Relaxed structures from a DFT study of an N dangling bond (backed by two Si) near the interface of nitrided SiO2 on Si(110)

They can include metastable forms and reference structures, such as a clean host or a free molecule. Learned potentials proposed many of the starting structures, and made any amorphous part.

A reaction's end (H5N8O68Si155, net moment 1 μB), relaxed in r2SCAN:
236
Lattice="10.8886 0 0 0 11.5491 0 -0.726 -0.4287 31.4864" pbc="T T T"
N 3.779 2.211 0.196
Si 1.332 7.785 0.535
Si 2.533 5.652 0.705
Si 7.734 1.807 0.863
Si 7.994 5.604 0.933
Si 6.67 7.548 0.928
Si 2.83 9.535 0.873
Si 6.525 11.375 0.891
Si 2.348 1.933 1.02
Si 7.963 9.503 1.021
Si 1.284 11.346 0.962
Si 6.563 3.786 1.139
Si 1.045 3.898 1.085
Si 10.803 7.656 2.604
Si 9.315 1.803 2.686
Si 3.834 5.745 2.738
Si 9.382 5.76 2.809
Si 5.303 7.576 2.849
Si 10.741 11.449 2.85
Si 5.216 11.454 2.843
Si 3.841 1.832 2.916
Si 10.597 3.773 2.94
Si 3.958 9.504 2.897
Si 9.367 9.529 2.888
Si 5.141 3.794 2.951
Si 7.981 1.832 4.665
Si 2.495 5.704 4.685
Si 7.993 5.717 4.733
Si 1.147 7.624 4.651
Si 6.622 11.468 4.738
Si 2.489 1.836 4.836
Si 1.147 3.764 4.788
Si 6.629 3.78 4.761
Si 6.622 7.608 4.781
Si 2.519 9.524 4.752
Si 7.98 9.532 4.787
Si 1.159 11.454 4.797
Si 9.322 1.835 6.628
Si 3.877 5.683 6.619
Si 10.686 7.614 6.616
Si 3.912 1.837 6.71
Si 5.267 3.77 6.681
Si 10.684 3.76 6.698
Si 9.332 5.687 6.671
Si 5.241 7.606 6.679
Si 3.884 9.532 6.673
Si 9.322 9.533 6.712
Si 5.258 11.451 6.674
Si 10.679 11.455 6.702
Si 1.164 -0.094 8.612
Si 6.605 -0.1 8.616
Si 2.531 1.828 8.628
Si 7.966 1.827 8.569
Si 1.168 3.752 8.601
Si 6.612 3.758 8.603
Si 2.524 5.68 8.555
Si 7.973 5.684 8.602
Si 1.16 7.605 8.556
Si 6.601 7.6 8.604
Si 2.521 9.53 8.592
Si 7.963 9.524 8.632
Si -0.195 -0.103 10.534
Si 9.333 1.819 10.498
Si -0.192 3.744 10.514
Si 5.243 3.752 10.512
Si 3.877 5.675 10.487
Si 9.336 5.675 10.53
Si -0.191 7.601 10.506
Si 5.237 7.6 10.518
Si 3.876 9.523 10.52
Si 5.244 -0.107 10.553
Si 3.89 1.821 10.557
Si 9.331 9.522 10.552
Si 7.96 1.807 12.416
Si 1.166 3.733 12.432
Si 6.611 3.736 12.419
Si 2.521 5.671 12.414
Si 1.16 7.597 12.444
Si 6.602 7.602 12.436
Si 1.164 -0.108 12.459
Si 6.604 -0.11 12.49
Si 2.534 1.804 12.491
Si 7.96 5.676 12.453
Si 2.53 9.522 12.452
Si 7.971 9.518 12.486
Si -0.264 3.722 14.294
Si 5.231 3.714 14.315
Si 3.922 5.663 14.305
Si -0.209 -0.113 14.37
Si 3.886 1.781 14.44
Si 9.292 1.783 14.351
Si 9.314 5.668 14.387
Si -0.204 7.594 14.382
Si 5.262 7.609 14.364
Si 3.915 9.543 14.364
Si 9.333 9.52 14.418
Si 5.298 -0.117 14.472
Si 1.115 3.733 16.153
Si 6.588 3.693 16.207
Si 2.5 5.622 16.154
Si 1.277 7.608 16.217
Si 6.688 7.628 16.246
Si 1.076 -0.132 16.337
Si 2.421 1.81 16.315
Si 7.952 1.79 16.298
Si 7.919 5.639 16.302
Si 2.544 9.57 16.261
Si 8.079 9.514 16.425
Si 6.618 -0.167 16.482
Si 3.928 5.633 17.972
Si 5.218 7.562 18.024
Si 5.23 3.71 18.095
Si -0.161 3.766 18.084
Si 9.433 5.697 18.082
Si 0.009 7.493 18.149
Si 3.74 1.78 18.249
Si 9.321 1.869 18.201
Si 3.792 9.38 18.245
Si -0.265 -0.075 18.325
Si 5.083 -0.103 18.356
Si 9.484 9.367 18.384
O 0.945 3.953 19.309
O 6.332 4.012 19.32
H 8.45 1.944 19.409
O 3.198 5.806 19.439
O 5.903 7.481 19.515
O 2.759 8.888 19.451
O 0.713 0.221 19.615
O 9.056 5.931 19.699
O 8.614 9.005 19.745
N 0.656 7.074 19.763
O 5.62 0.391 19.891
N 3.15 1.41 19.91
Si 1.857 8.051 20.535
Si 1.652 1.031 20.645
Si 10.279 6.328 20.735
Si 4.605 1.282 20.85
Si 1.037 3.895 20.935
Si 5.999 4.032 20.916
Si 3.439 5.659 21.039
O 4.954 2.835 21.123
Si 5.9 7.125 21.088
O 0.881 2.321 21.291
N 5.181 5.532 21.342
Si 8.532 8.443 21.274
O 1.108 9.22 21.38
O 2.502 4.401 21.456
O 7.421 7.297 21.527
N -0.238 4.868 21.593
O 7.335 3.557 21.717
N 2.82 7.142 21.697
O 9.832 7.564 21.698
O 2.002 0.088 21.898
O 5.142 8.271 21.956
O 8.264 9.756 22.152
O 4.641 0.657 22.332
O 8.231 0.896 22.335
Si 1.701 10.194 22.519
Si 7.801 2.416 22.802
Si 3.784 8.088 22.819
O 3.057 9.507 23.083
Si 8.016 11.008 23.121
Si 9.998 4.498 23.163
O 9.176 3.088 23.37
O 8.967 5.648 23.641
Si 5.495 0.754 23.706
O 6.471 2.098 23.741
O 0.629 10.382 23.677
O 6.509 11.033 23.726
O 0.472 4.478 24.054
O 4.179 7.489 24.279
O 9.019 10.809 24.361
O 6.711 6.797 24.524
O 4.409 0.675 24.915
Si 8.141 6.145 24.95
Si -0.367 10.598 24.897
Si 5.303 6.925 25.314
Si 0.908 5.182 25.436
O 0.761 6.815 25.407
O 0.009 0.412 25.692
O 9.016 7.308 25.654
O 4.829 5.462 25.772
O 2.374 4.645 25.859
H 7.89 5.021 25.858
O -0.224 9.302 25.868
Si -0.4 7.716 26.156
Si 4.117 -0.109 26.305
O 4.986 10.099 26.275
O -0.251 4.724 26.472
Si 3.792 4.648 26.675
O 5.53 7.713 26.723
O 2.594 10.983 26.678
O 4.522 3.22 26.921
Si -0.473 0.767 27.194
O 8.928 0.126 27.341
Si 5.598 9.163 27.431
O -0.49 2.343 27.491
O 4.652 0.754 27.554
O -0.32 7.427 27.748
O 7.117 9.658 27.688
Si -0.212 3.893 27.84
O 3.543 5.281 28.149
Si 1.873 10.668 28.117
O 0.564 0.048 28.209
Si 4.746 2.224 28.185
O 1.49 9.116 28.387
Si 8.194 10.65 28.354
O 1.242 4.09 28.498
O 9.585 4.552 28.838
O 4.755 9.22 28.838
O 6.145 2.237 29
Si 0.664 7.833 28.961
O 9.347 9.724 29.006
O 3.574 2.594 29.23
Si 2.278 5.148 29.162
O 1.688 6.636 29.27
O 2.893 11.033 29.329
O 7.489 0.006 29.492
O 8.547 2.458 29.807
H 0.955 1.557 29.868
Si 7.241 1.532 29.987
Si 3.964 10.03 30.025
H 0.372 1.88 30.194
Si 9.063 3.926 30.229
N -0.122 8.021 30.5
Si 9.678 9.355 30.539
N 2.616 4.602 30.749
Si 3.533 3.115 30.77
O 8.009 4.919 30.947
O 4.998 10.875 30.931
O 3.131 9.064 31.046
O 5.017 3.578 31.216
O -0.604 3.666 31.231
H 5.076 7.133 31.203
O 8.283 8.98 31.241
O -0.532 10.673 31.22

A reaction's end (H5N8O68Si155, net moment 1 μB), relaxed in r2SCAN:
236
Lattice="10.8886 0 0 0 11.5491 0 -0.726 -0.4287 31.4864" pbc="T T T"
Si 1.331 7.742 0.526
Si 2.52 5.577 0.66
Si 0.805 3.97 0.78
Si 7.748 1.794 0.901
Si 7.821 5.607 0.852
Si 6.573 7.576 0.943
Si 2.798 9.518 0.896
Si 6.548 11.36 0.92
Si 7.954 9.472 1.028
Si 1.235 11.322 1.008
Si 2.401 1.824 1.16
Si 6.495 3.715 1.185
Si 10.771 7.585 2.575
Si 9.313 1.756 2.708
Si 3.795 5.674 2.725
Si 9.33 5.683 2.696
Si 10.619 3.707 2.815
Si 5.236 7.538 2.866
Si 3.93 9.482 2.916
Si 9.349 9.464 2.898
Si 5.245 11.396 2.88
Si 10.709 11.389 2.888
Si 3.854 1.755 2.985
Si 5.112 3.74 3.007
Si 1.119 7.574 4.634
Si 7.976 1.789 4.681
Si 1.127 3.717 4.719
Si 2.469 5.656 4.676
Si 7.994 5.666 4.685
Si 6.625 3.736 4.787
Si 6.601 7.548 4.771
Si 2.487 9.483 4.761
Si 7.97 9.464 4.8
Si 1.139 11.414 4.822
Si 6.637 11.41 4.765
Si 2.481 1.787 4.855
Si 9.313 1.8 6.639
Si 3.859 5.641 6.613
Si 9.322 5.647 6.642
Si 10.678 7.57 6.614
Si 3.89 1.799 6.728
Si 5.251 3.731 6.695
Si 10.679 3.722 6.655
Si 5.228 7.56 6.676
Si 3.872 9.488 6.672
Si 9.313 9.482 6.722
Si 5.243 11.412 6.681
Si 10.658 11.414 6.718
Si 2.521 1.797 8.642
Si 7.953 1.797 8.575
Si 1.156 3.72 8.576
Si 6.601 3.729 8.611
Si 2.514 5.645 8.554
Si 7.966 5.651 8.585
Si 1.153 7.57 8.555
Si 6.59 7.564 8.601
Si 2.513 9.496 8.595
Si 7.949 9.489 8.637
Si 1.155 11.422 8.62
Si 6.593 11.417 8.62
Si -0.204 -0.127 10.539
Si 9.325 1.796 10.5
Si -0.2 3.721 10.498
Si 5.234 3.729 10.521
Si 3.868 5.649 10.488
Si 9.328 5.651 10.519
Si -0.199 7.577 10.504
Si 5.229 7.574 10.517
Si 3.87 9.498 10.522
Si 5.235 -0.13 10.557
Si 3.88 1.798 10.566
Si 9.321 9.498 10.556
Si 7.955 1.791 12.421
Si 1.158 3.718 12.421
Si 6.606 3.721 12.424
Si 2.514 5.655 12.414
Si 7.956 5.661 12.448
Si 1.153 7.582 12.444
Si 6.597 7.585 12.433
Si 1.158 -0.124 12.463
Si 6.599 -0.125 12.492
Si 2.527 1.79 12.497
Si 2.524 9.507 12.454
Si 7.965 9.502 12.491
Si -0.268 3.715 14.288
Si 5.227 3.708 14.32
Si 3.916 5.655 14.307
Si -0.212 -0.121 14.374
Si 3.882 1.776 14.445
Si 9.289 1.775 14.355
Si 9.311 5.662 14.383
Si -0.207 7.587 14.383
Si 5.258 7.601 14.36
Si 3.912 9.535 14.365
Si 9.329 9.513 14.424
Si 5.294 -0.123 14.475
Si 1.111 3.733 16.149
Si 6.588 3.696 16.21
Si 2.497 5.622 16.158
Si 1.274 7.61 16.22
Si 6.685 7.63 16.24
Si 1.079 -0.134 16.339
Si 2.42 1.812 16.319
Si 7.951 1.792 16.303
Si 7.92 5.642 16.302
Si 2.548 9.569 16.268
Si 8.078 9.515 16.433
Si 6.618 -0.167 16.483
Si 3.926 5.645 17.975
Si 5.222 7.57 18.023
Si 5.23 3.723 18.097
Si -0.161 3.78 18.084
Si 9.433 5.712 18.086
Si 3.748 1.792 18.248
Si 9.324 1.879 18.205
Si 0.01 7.51 18.155
Si -0.258 -0.063 18.325
Si 3.795 9.39 18.257
Si 5.087 -0.093 18.358
Si 9.484 9.383 18.397
O 0.955 3.973 19.301
O 6.333 4.025 19.323
H 8.455 1.949 19.415
O 3.205 5.835 19.445
O 5.941 7.472 19.498
O 2.758 8.915 19.468
O 0.726 0.237 19.611
O 9.056 5.955 19.702
N 0.659 7.098 19.772
O 8.627 9.039 19.772
O 5.629 0.408 19.89
N 3.164 1.431 19.911
Si 1.663 1.054 20.637
Si 1.855 8.076 20.551
Si 10.281 6.347 20.735
Si 4.618 1.297 20.853
Si 1.046 3.916 20.927
Si 6.005 4.05 20.919
Si 3.446 5.686 21.044
O 4.965 2.851 21.137
Si 5.916 7.144 21.076
O 0.889 2.343 21.282
N 5.19 5.554 21.345
Si 8.547 8.467 21.296
O 1.107 9.242 21.407
O 2.508 4.425 21.455
O 7.427 7.327 21.543
N -0.234 4.884 21.584
O 7.347 3.579 21.715
N 2.826 7.167 21.71
O 9.841 7.575 21.712
O 2.019 0.115 21.891
O 5.146 8.306 21.912
O 8.302 9.77 22.198
O 4.671 0.664 22.333
O 8.249 0.915 22.34
Si 1.716 10.23 22.526
Si 7.817 2.438 22.798
Si 3.807 8.129 22.805
O 3.079 9.546 23.074
Si 8.051 11.037 23.147
Si 10.014 4.515 23.155
O 9.191 3.108 23.369
Si 5.521 0.776 23.709
O 6.489 2.123 23.741
O 8.992 5.666 23.653
O 0.672 10.454 23.704
O 6.543 11.06 23.754
O 0.501 4.486 24.028
O 4.235 7.568 24.27
O 9.063 10.871 24.389
O 6.755 6.842 24.545
O 4.433 0.706 24.917
Si -0.326 10.643 24.928
Si 8.178 6.172 24.965
Si 5.338 6.988 25.315
Si 0.938 5.181 25.411
O 0.822 6.82 25.394
O 4.811 5.537 25.747
O 9.075 7.32 25.668
O 0.057 0.435 25.764
O 2.389 4.595 25.837
H 7.908 5.051 25.872
O -0.173 9.319 25.861
Si -0.334 7.73 26.146
Si 4.157 -0.046 26.326
O 4.935 10.108 26.297
O -0.251 4.751 26.424
Si 3.818 4.661 26.634
O 5.577 7.757 26.737
O 2.619 11.137 26.743
O 4.659 3.286 26.867
Si -0.45 0.837 27.246
O 8.968 0.156 27.369
O 4.81 0.806 27.532
O -0.526 2.416 27.522
Si 5.594 9.204 27.454
O -0.227 7.449 27.739
O 7.087 9.765 27.728
Si -0.313 3.987 27.827
Si 4.89 2.293 28.133
O 3.501 5.269 28.101
Si 1.885 10.786 28.163
O 0.604 0.204 28.312
O 1.473 9.24 28.413
Si 8.212 10.707 28.39
O 1.088 4.25 28.584
O 9.362 4.636 28.686
O 4.744 9.233 28.861
O 6.261 2.337 29.003
Si 0.713 7.905 28.971
O 9.335 9.731 29.022
O 3.645 2.638 29.097
Si 2.26 5.23 29.143
O 1.807 6.765 29.274
O 2.939 11.099 29.367
O 7.579 0.104 29.537
Si 7.32 1.623 30.047
O 8.629 2.585 30
Si 3.971 10.037 30.058
Si 8.869 4.185 30.159
H 2.509 1.045 30.501
N -0.111 8.024 30.494
Si 3.427 3.079 30.637
Si 9.664 9.337 30.553
N 2.662 4.634 30.696
O 7.593 4.992 30.746
O 4.992 10.892 30.967
O 3.096 9.098 31.057
N 2.586 1.737 31.244
H 4.977 7.194 31.22
O 8.271 8.926 31.242
O -0.568 10.659 31.249
O 4.862 3.291 31.308
O 10.016 4.479 31.252
H 0.027 2.282 31.44

A reaction's end (H5N8O68Si155, net moment 1 μB), relaxed in r2SCAN:
236
Lattice="10.8886 0 0 0 11.5491 0 -0.726 -0.4287 31.4864" pbc="T T T"
Si 1.38 7.9 0.542
Si 2.565 5.711 0.682
Si 2.989 9.771 0.814
H 3.6 11.192 0.828
Si 7.728 1.751 0.856
Si 7.953 5.503 0.936
Si 6.66 7.475 0.93
Si 6.533 11.301 0.917
Si 7.955 9.427 1.033
Si 1.115 11.416 1.007
Si 2.311 1.927 1.072
Si 1.078 3.932 1.086
Si 6.492 3.683 1.161
Si 10.798 7.649 2.597
Si 9.29 1.807 2.699
Si 3.834 5.697 2.741
Si 9.352 5.739 2.806
Si 3.776 1.748 2.933
Si 10.598 3.773 2.925
Si 5.302 7.518 2.862
Si 3.962 9.443 2.921
Si 9.33 9.487 2.916
Si 5.217 11.399 2.876
Si 10.655 11.426 2.922
Si 5.094 3.714 2.98
Si 7.966 1.823 4.686
Si 2.481 5.671 4.683
Si 7.975 5.69 4.746
Si 1.127 7.588 4.656
Si 1.14 3.728 4.786
Si 6.6 3.754 4.779
Si 6.605 7.577 4.802
Si 2.501 9.484 4.756
Si 7.955 9.501 4.816
Si 1.142 11.42 4.821
Si 6.621 11.451 4.758
Si 2.481 1.793 4.86
Si 9.316 1.816 6.639
Si 3.857 5.66 6.625
Si 10.671 7.586 6.624
Si 3.888 1.812 6.734
Si 5.243 3.747 6.699
Si 10.678 3.737 6.7
Si 9.319 5.659 6.68
Si 5.218 7.583 6.691
Si 3.87 9.513 6.678
Si 9.309 9.504 6.728
Si 5.246 11.434 6.686
Si 10.662 11.427 6.72
Si 1.151 -0.111 8.626
Si 6.592 -0.117 8.625
Si 2.52 1.81 8.649
Si 7.953 1.81 8.576
Si 1.157 3.733 8.607
Si 6.597 3.741 8.612
Si 2.509 5.662 8.563
Si 7.959 5.665 8.609
Si 1.148 7.587 8.561
Si 6.586 7.581 8.611
Si 2.508 9.514 8.599
Si 7.948 9.505 8.644
Si -0.209 -0.114 10.544
Si 9.32 1.808 10.505
Si -0.206 3.734 10.517
Si 5.231 3.74 10.521
Si 3.865 5.663 10.492
Si 9.324 5.664 10.536
Si -0.204 7.591 10.511
Si 5.224 7.588 10.522
Si 3.865 9.511 10.524
Si 5.232 -0.118 10.561
Si 3.878 1.809 10.572
Si 9.318 9.511 10.561
Si 7.949 1.802 12.423
Si 1.155 3.728 12.433
Si 6.601 3.731 12.425
Si 2.51 5.666 12.416
Si 1.15 7.593 12.447
Si 6.592 7.597 12.435
Si 1.154 -0.112 12.465
Si 6.595 -0.115 12.495
Si 2.523 1.8 12.501
Si 7.949 5.672 12.458
Si 2.519 9.518 12.455
Si 7.96 9.513 12.494
Si -0.275 3.724 14.293
Si 5.221 3.716 14.318
Si 3.912 5.664 14.305
Si -0.217 -0.112 14.375
Si 3.877 1.784 14.446
Si 9.284 1.784 14.355
Si 9.306 5.671 14.39
Si -0.212 7.596 14.384
Si 5.252 7.611 14.358
Si 3.906 9.545 14.363
Si 9.325 9.522 14.424
Si 5.288 -0.115 14.475
Si 1.105 3.741 16.151
Si 6.582 3.701 16.206
Si 2.489 5.63 16.152
Si 1.268 7.618 16.218
Si 6.681 7.639 16.233
Si 1.073 -0.126 16.338
Si 2.412 1.819 16.317
Si 7.946 1.799 16.301
Si 7.91 5.649 16.304
Si 2.542 9.576 16.263
Si 8.072 9.523 16.43
Si 6.612 -0.158 16.48
Si 3.922 5.649 17.964
Si 5.218 7.574 18.011
Si 5.223 3.726 18.09
Si -0.167 3.786 18.083
Si 9.422 5.714 18.087
Si -0.002 7.513 18.148
Si 3.737 1.796 18.245
Si 9.317 1.885 18.203
Si 3.792 9.395 18.247
Si -0.265 -0.057 18.323
Si 5.081 -0.087 18.351
Si 9.478 9.39 18.391
O 0.95 3.98 19.298
O 6.327 4.031 19.313
H 8.449 1.955 19.414
O 3.197 5.838 19.432
O 5.949 7.47 19.48
O 2.748 8.919 19.45
O 0.716 0.244 19.61
O 9.051 5.952 19.704
N 0.649 7.1 19.761
O 8.622 9.045 19.766
O 5.625 0.418 19.88
N 3.153 1.431 19.909
Si 1.845 8.081 20.532
Si 1.653 1.058 20.639
Si 10.278 6.35 20.734
Si 4.612 1.305 20.843
Si 1.047 3.922 20.923
Si 5.999 4.059 20.91
Si 3.441 5.692 21.03
O 4.96 2.858 21.126
Si 5.914 7.152 21.059
O 0.884 2.351 21.28
N 5.185 5.564 21.331
Si 8.544 8.474 21.29
O 2.51 4.428 21.446
O 1.097 9.25 21.383
O 7.421 7.338 21.535
N -0.227 4.891 21.587
O 7.341 3.591 21.706
N 2.814 7.172 21.688
O 9.837 7.581 21.706
O 1.99 0.124 21.901
O 5.134 8.319 21.879
O 8.304 9.778 22.192
O 4.658 0.67 22.32
O 8.238 0.925 22.318
Si 1.699 10.227 22.516
Si 7.81 2.446 22.786
Si 3.796 8.137 22.772
O 3.071 9.552 23.051
Si 8.043 11.05 23.131
Si 10.016 4.515 23.154
O 9.186 3.111 23.358
O 8.995 5.672 23.634
Si 5.511 0.782 23.692
O 6.481 2.129 23.727
O 0.653 10.409 23.699
O 6.533 11.066 23.732
O 0.484 4.491 24.053
O 4.217 7.555 24.227
O 9.052 10.902 24.376
O 6.741 6.816 24.465
O 4.419 0.711 24.895
Si 8.153 6.156 24.932
Si -0.345 10.631 24.919
Si 5.332 6.964 25.247
Si 0.915 5.201 25.432
O 0.772 6.836 25.41
O 4.815 5.517 25.694
O 9.02 7.302 25.673
O 0.072 0.405 25.758
O 2.381 4.65 25.847
H 7.872 5.027 25.826
O -0.241 9.314 25.863
Si -0.397 7.729 26.16
Si 4.147 -0.058 26.295
O 4.967 10.121 26.25
O -0.252 4.762 26.47
Si 3.82 4.689 26.625
O 5.587 7.739 26.655
O 2.62 11.081 26.707
O 4.629 3.294 26.84
Si -0.415 0.806 27.247
O 8.986 0.167 27.388
Si 5.642 9.182 27.366
O 4.747 0.813 27.51
O -0.443 2.386 27.491
O 7.157 9.702 27.587
Si -0.2 3.937 27.841
O -0.303 7.464 27.758
Si 4.843 2.3 28.105
O 3.567 5.33 28.097
Si 1.911 10.739 28.14
O 0.632 0.156 28.309
Si 8.2 10.672 28.334
O 1.482 9.195 28.363
O 1.253 4.168 28.489
O 4.83 9.19 28.789
O 9.576 4.537 28.851
O 6.204 2.306 28.984
Si 0.691 7.899 28.954
O 9.319 9.723 29.012
O 3.629 2.695 29.081
Si 2.306 5.227 29.121
O 1.738 6.718 29.235
O 2.985 11.015 29.336
O 7.428 -0.004 29.453
O 8.611 2.376 29.81
Si 7.254 1.524 29.974
Si 4.021 9.93 29.996
Si 9.115 3.848 30.238
N -0.086 8.08 30.505
Si 9.637 9.349 30.544
H 2.714 0.962 30.551
Si 3.408 3.106 30.629
N 2.638 4.664 30.709
O 3.138 8.899 30.909
O 5.011 10.78 30.948
O 8.039 4.789 30.994
N 2.577 1.745 31.185
O -0.502 3.578 31.174
H 5.059 7.083 31.211
O 8.264 8.897 31.238
O -0.654 10.693 31.247
O 4.855 3.344 31.289

A reaction's end (H5N8O68Si155, net moment 1 μB), relaxed in r2SCAN:
236
Lattice="10.8886 0 0 0 11.5491 0 -0.726 -0.4287 31.4864" pbc="T T T"
N 3.777 2.213 0.192
Si 1.331 7.787 0.533
Si 2.532 5.655 0.702
Si 7.733 1.809 0.861
Si 7.992 5.605 0.931
Si 6.669 7.55 0.926
Si 2.829 9.537 0.871
Si 6.524 11.377 0.889
Si 2.346 1.936 1.017
Si 7.962 9.505 1.019
Si 1.283 11.348 0.96
Si 6.561 3.788 1.137
Si 1.044 3.901 1.083
Si 10.802 7.657 2.602
Si 9.314 1.804 2.683
Si 3.833 5.747 2.736
Si 9.381 5.762 2.806
Si 5.302 7.578 2.847
Si 5.215 11.456 2.84
Si 10.74 11.451 2.848
Si 3.84 1.833 2.914
Si 5.14 3.795 2.948
Si 10.596 3.775 2.937
Si 3.957 9.506 2.895
Si 9.366 9.531 2.885
Si 1.146 7.625 4.649
Si 7.98 1.833 4.663
Si 2.494 5.705 4.683
Si 7.992 5.718 4.731
Si 2.518 9.525 4.75
Si 6.621 11.469 4.735
Si 2.488 1.837 4.834
Si 1.146 3.765 4.785
Si 6.628 3.781 4.759
Si 6.621 7.609 4.779
Si 7.979 9.533 4.785
Si 1.158 11.455 4.795
Si 9.321 1.836 6.625
Si 3.876 5.683 6.616
Si 10.684 7.615 6.614
Si 3.91 1.838 6.707
Si 5.266 3.771 6.679
Si 10.683 3.761 6.696
Si 9.331 5.688 6.668
Si 5.24 7.607 6.676
Si 3.883 9.533 6.671
Si 9.32 9.533 6.71
Si 5.257 11.452 6.672
Si 10.678 11.456 6.699
Si 1.163 -0.094 8.61
Si 6.604 -0.099 8.614
Si 2.53 1.828 8.626
Si 7.965 1.827 8.567
Si 1.167 3.752 8.598
Si 6.611 3.759 8.601
Si 2.523 5.68 8.553
Si 7.972 5.684 8.6
Si 1.159 7.605 8.553
Si 6.6 7.601 8.602
Si 2.52 9.53 8.59
Si 7.962 9.525 8.63
Si -0.196 -0.102 10.532
Si 9.332 1.82 10.496
Si -0.193 3.745 10.512
Si 5.241 3.753 10.51
Si 3.876 5.676 10.485
Si 9.335 5.675 10.528
Si -0.192 7.602 10.503
Si 5.236 7.601 10.516
Si 3.875 9.523 10.518
Si 5.243 -0.106 10.55
Si 3.889 1.821 10.555
Si 9.329 9.523 10.55
Si 7.959 1.808 12.414
Si 1.165 3.734 12.43
Si 6.61 3.737 12.417
Si 2.52 5.672 12.411
Si 1.159 7.598 12.442
Si 6.601 7.603 12.433
Si 2.529 9.523 12.45
Si 1.163 -0.107 12.457
Si 6.603 -0.109 12.487
Si 2.532 1.806 12.488
Si 7.958 5.677 12.451
Si 7.97 9.519 12.483
Si 9.29 1.784 14.349
Si -0.266 3.723 14.291
Si 5.229 3.715 14.313
Si 3.921 5.664 14.303
Si -0.21 -0.112 14.368
Si 3.885 1.782 14.438
Si 9.313 5.669 14.384
Si -0.205 7.595 14.38
Si 5.261 7.61 14.362
Si 3.913 9.544 14.361
Si 9.331 9.522 14.416
Si 5.297 -0.116 14.47
Si 1.114 3.734 16.151
Si 6.587 3.694 16.205
Si 2.499 5.624 16.151
Si 1.275 7.61 16.215
Si 6.686 7.63 16.244
Si 1.075 -0.131 16.335
Si 2.42 1.812 16.313
Si 7.951 1.792 16.295
Si 7.918 5.641 16.299
Si 2.543 9.572 16.258
Si 8.078 9.516 16.422
Si 6.617 -0.166 16.479
Si 3.926 5.635 17.97
Si 5.216 7.564 18.022
Si 5.228 3.712 18.092
Si -0.162 3.768 18.082
Si 9.431 5.699 18.08
Si 0.008 7.496 18.147
Si 3.739 1.782 18.247
Si 9.32 1.871 18.199
Si 3.79 9.382 18.242
Si -0.266 -0.073 18.322
Si 5.081 -0.101 18.354
Si 9.483 9.369 18.382
O 0.944 3.955 19.307
O 6.331 4.014 19.317
H 8.449 1.946 19.407
O 3.197 5.808 19.437
O 2.758 8.89 19.448
O 5.902 7.483 19.513
O 0.712 0.223 19.613
O 9.055 5.934 19.696
O 8.613 9.007 19.743
N 0.655 7.076 19.761
O 5.618 0.393 19.889
N 3.148 1.412 19.907
Si 1.855 8.053 20.533
Si 1.651 1.034 20.643
Si 10.277 6.331 20.732
Si 4.604 1.284 20.848
Si 1.036 3.897 20.933
Si 5.998 4.034 20.914
Si 3.437 5.661 21.036
O 4.953 2.838 21.121
Si 5.899 7.128 21.086
O 0.88 2.324 21.289
N 5.18 5.534 21.339
Si 8.531 8.446 21.271
O 1.107 9.223 21.378
O 2.501 4.403 21.454
O 7.42 7.299 21.525
N -0.239 4.87 21.591
O 7.333 3.559 21.714
N 2.818 7.144 21.695
O 9.831 7.567 21.696
O 2 0.091 21.896
O 5.141 8.273 21.954
O 8.263 9.758 22.15
O 4.64 0.659 22.329
O 8.23 0.898 22.332
Si 1.699 10.196 22.517
Si 7.8 2.418 22.799
Si 3.783 8.09 22.816
O 3.056 9.509 23.08
Si 8.015 11.01 23.119
Si 9.997 4.5 23.161
O 9.175 3.09 23.367
O 8.966 5.651 23.639
Si 5.494 0.756 23.704
O 6.47 2.1 23.739
O 0.629 10.383 23.675
O 6.508 11.035 23.723
O 0.471 4.48 24.052
O 4.178 7.491 24.276
O 9.019 10.812 24.359
O 6.71 6.799 24.521
O 4.408 0.677 24.912
Si 8.14 6.147 24.948
Si -0.368 10.6 24.895
Si 5.302 6.927 25.311
Si 0.906 5.184 25.433
O 0.759 6.817 25.404
O 0.008 0.413 25.691
O 9.014 7.309 25.653
O 4.827 5.464 25.77
O 2.373 4.648 25.857
H 7.888 5.022 25.855
O -0.226 9.304 25.866
Si -0.402 7.718 26.154
Si 4.116 -0.107 26.303
O 4.985 10.101 26.273
O -0.252 4.726 26.469
Si 3.791 4.65 26.672
O 5.529 7.716 26.721
O 2.593 10.985 26.676
O 4.521 3.223 26.919
Si -0.473 0.769 27.192
O 8.927 0.128 27.339
Si 5.597 9.165 27.429
O -0.491 2.345 27.489
O 4.652 0.757 27.551
O -0.321 7.429 27.746
O 7.116 9.66 27.685
Si -0.213 3.895 27.838
O 3.542 5.283 28.147
Si 1.872 10.67 28.115
O 0.564 0.05 28.207
Si 4.746 2.227 28.182
O 1.489 9.119 28.384
Si 8.193 10.653 28.352
O 1.241 4.093 28.496
O 9.583 4.554 28.835
O 4.754 9.222 28.836
O 6.144 2.24 28.998
Si 0.663 7.835 28.959
O 9.346 9.726 29.004
O 3.573 2.597 29.227
Si 2.277 5.15 29.16
O 1.688 6.638 29.268
O 2.892 11.035 29.327
O 7.487 0.009 29.49
O 8.546 2.46 29.806
H 0.937 1.546 29.867
Si 7.24 1.534 29.984
Si 3.963 10.032 30.023
H 0.37 1.891 30.197
Si 9.062 3.929 30.227
N -0.123 8.023 30.498
Si 9.677 9.357 30.537
N 2.615 4.604 30.747
Si 3.532 3.117 30.767
O 8.008 4.921 30.945
O 4.997 10.877 30.929
O 3.13 9.066 31.044
O 5.016 3.58 31.213
O -0.604 3.67 31.229
H 5.075 7.135 31.201
O 8.282 8.982 31.238
O -0.533 10.675 31.218
